Relaxed crystal structures

W4Si8N16F (P63/mmc), relaxed in r2SCAN:
{"group": "P6_3/mmc", "cell": {"a": 5.825, "c": 20.929}, "sites": [["W", "6h", 0.1634, 0.3268, 0.25], ["W", "2d", "1/3", "2/3", 0.75], ["N", "4e", 0, 0, 0.3107], ["N", "12k", 0.4998, -0.0004, 0.3081], ["Si", "4e", 0, 0, 0.4102], ["Si", "12k", 0.5003, 0.0006, 0.3908], ["N", "12k", 0.8286, 0.6572, 0.4137], ["N", "4f", "1/3", "2/3", 0.414], ["F", "2a", 0, 0, 0]]}

CsTa2WSi6N12 (P-62m), relaxed in r2SCAN:
{"group": "P-62m", "cell": {"a": 5.075, "c": 12.744}, "sites": [["W", "1a", 0, 0, 0], ["Ta", "2c", "1/3", "2/3", 0], ["N", "6i", 0.3301, 0, 0.0993], ["Si", "6i", 0.3341, 0, 0.2319], ["N", "6i", 0.6671, 0, 0.2769], ["Cs", "1b", 0, 0, 0.5]]}

CsTa6W3Si18N36 (P-6m2), relaxed in r2SCAN:
{"group": "P-6m2", "cell": {"a": 8.79, "c": 13.034}, "sites": [["W", "1a", 0, 0, 0], ["W", "1c", "1/3", "2/3", 0], ["W", "1e", "2/3", "1/3", 0], ["Ta", "6l", 0.3344, 0.0023, 0], ["N", "6n", 0.1102, 0.8898, 0.0959], ["N", "6n", 0.4424, 0.5576, 0.0961], ["N", "6n", 0.7767, 0.2233, 0.0971], ["Si", "6n", 0.1114, 0.8886, 0.2272], ["Si", "6n", 0.4443, 0.5557, 0.2287], ["Si", "6n", 0.7775, 0.2225, 0.2292], ["N", "6n", 0.222, 0.778, 0.2674], ["N", "6n", 0.5553, 0.4447, 0.2677], ["N", "6n", 0.8893, 0.1107, 0.2684], ["Cs", "1b", 0, 0, 0.5]]}

CsTi2W7Si18N36 (P-6m2), relaxed in r2SCAN:
{"group": "P-6m2", "cell": {"a": 8.707, "c": 13.01}, "sites": [["W", "1a", 0, 0, 0], ["Ti", "1c", "1/3", "2/3", 0], ["Ti", "1e", "2/3", "1/3", 0], ["W", "6l", 0.3339, 0.0013, 0], ["N", "6n", 0.1111, 0.8889, 0.0953], ["N", "6n", 0.446, 0.554, 0.0941], ["N", "6n", 0.779, 0.221, 0.0946], ["Si", "6n", 0.1115, 0.8885, 0.2273], ["Si", "6n", 0.4446, 0.5554, 0.2264], ["Si", "6n", 0.7774, 0.2226, 0.2269], ["N", "6n", 0.2222, 0.7778, 0.2664], ["N", "6n", 0.5555, 0.4445, 0.2669], ["N", "6n", 0.8893, 0.1107, 0.2683], ["Cs", "1b", 0, 0, 0.5]]}
